Relaxed structures: bilayer Ta2S

The layers stand free in vacuum.

The bilayer (4 S and 8 Ta atoms), relaxed in r2SCAN+rVV10:
12
Lattice="3.3063 0 0 0 3.3063 0 0 0 30.24" pbc="T T F"
S 0 1.653 7.008
Ta 1.653 0 8.037
Ta 0 1.653 9.706
Ta 1.653 0 11.254
Ta 0 1.653 12.967
S 1.653 0 13.936
S 0 1.653 16.304
Ta 1.653 0 17.273
Ta 0 1.653 18.986
Ta 1.653 0 20.534
Ta 0 1.653 22.203
S 1.653 0 23.232

One layer alone (2 S and 4 Ta atoms), relaxed in r2SCAN+rVV10:
6
Lattice="3.3063 0 0 0 3.3063 0 0 0 30.24" pbc="T T F"
S 0 1.653 16.292
Ta 1.653 0 17.311
Ta 0 1.653 18.987
Ta 1.653 0 20.524
Ta 0 1.653 22.199
S 1.653 0 23.218
